Relaxed crystal structures

Y4Ni3Al16 (P4/mmm), relaxed in r2SCAN:
{"group": "P4/mmm", "cell": {"a": 6.025, "c": 11.059}, "sites": [["Y", "4i", 0, 0.5, 0.1911], ["Ni", "1a", 0, 0, 0], ["Ni", "2e", 0, 0.5, 0.5], ["Al", "2g", 0, 0, 0.2195], ["Al", "2h", 0.5, 0.5, 0.1975], ["Al", "4j", 0.2786, 0.2786, 0], ["Al", "8r", 0.2528, 0.2528, 0.3821]]}

Y4Co3Ga16 (P4/mmm), relaxed in r2SCAN:
{"group": "P4/mmm", "cell": {"a": 5.978, "c": 11.015}, "sites": [["Y", "4i", 0, 0.5, 0.1953], ["Co", "1a", 0, 0, 0], ["Co", "2e", 0, 0.5, 0.5], ["Ga", "2g", 0, 0, 0.2194], ["Ga", "2h", 0.5, 0.5, 0.1931], ["Ga", "4j", 0.281, 0.281, 0], ["Ga", "8r", 0.2493, 0.2493, 0.3854]]}

Y4Pd3Ga16 (P4/mmm), relaxed in r2SCAN:
{"group": "P4/mmm", "cell": {"a": 6.172, "c": 11.001}, "sites": [["Y", "4i", 0, 0.5, 0.1898], ["Pd", "1a", 0, 0, 0], ["Pd", "2e", 0, 0.5, 0.5], ["Ga", "2g", 0, 0, 0.2332], ["Ga", "2h", 0.5, 0.5, 0.2], ["Ga", "4j", 0.2907, 0.2907, 0], ["Ga", "8r", 0.2547, 0.2547, 0.3765]]}

Sc4Pt3Al16 (P4/mmm), relaxed in r2SCAN:
{"group": "P4/mmm", "cell": {"a": 6.032, "c": 10.938}, "sites": [["Sc", "4i", 0, 0.5, 0.1884], ["Pt", "1a", 0, 0, 0], ["Pt", "2e", 0, 0.5, 0.5], ["Al", "2g", 0, 0, 0.2238], ["Al", "2h", 0.5, 0.5, 0.1956], ["Al", "4j", 0.2858, 0.2858, 0], ["Al", "8r", 0.2545, 0.2545, 0.3727]]}

Sc4Ni3Al16 (P4/mmm), relaxed in r2SCAN:
{"group": "P4/mmm", "cell": {"a": 5.89, "c": 10.779}, "sites": [["Sc", "4i", 0, 0.5, 0.1898], ["Ni", "1a", 0, 0, 0], ["Ni", "2e", 0, 0.5, 0.5], ["Al", "2g", 0, 0, 0.2158], ["Al", "2h", 0.5, 0.5, 0.1958], ["Al", "4j", 0.2768, 0.2768, 0], ["Al", "8r", 0.2528, 0.2528, 0.378]]}

Y4Pd3Al16 (P4/mmm), relaxed in r2SCAN:
{"group": "P4/mmm", "cell": {"a": 6.153, "c": 11.163}, "sites": [["Y", "4i", 0, 0.5, 0.1887], ["Pd", "1a", 0, 0, 0], ["Pd", "2e", 0, 0.5, 0.5], ["Al", "2g", 0, 0, 0.227], ["Al", "2h", 0.5, 0.5, 0.197], ["Al", "4j", 0.2865, 0.2865, 0], ["Al", "8r", 0.2549, 0.2549, 0.3771]]}

Y4Pd3Ga16 (P4/mmm), relaxed in PBEsol:
{"group": "P4/mmm", "cell": {"a": 6.124, "c": 10.947}, "sites": [["Y", "4i", 0, 0.5, 0.1897], ["Pd", "1a", 0, 0, 0], ["Pd", "2e", 0, 0.5, 0.5], ["Ga", "2g", 0, 0, 0.232], ["Ga", "2h", 0.5, 0.5, 0.1993], ["Ga", "4j", 0.2896, 0.2896, 0], ["Ga", "8r", 0.2564, 0.2564, 0.3757]]}

Y4Pd3Al16 (P4/mmm), relaxed in PBEsol:
{"group": "P4/mmm", "cell": {"a": 6.124, "c": 11.112}, "sites": [["Y", "4i", 0, 0.5, 0.1887], ["Pd", "1a", 0, 0, 0], ["Pd", "2e", 0, 0.5, 0.5], ["Al", "2g", 0, 0, 0.2262], ["Al", "2h", 0.5, 0.5, 0.1971], ["Al", "4j", 0.2856, 0.2856, 0], ["Al", "8r", 0.2554, 0.2554, 0.3767]]}
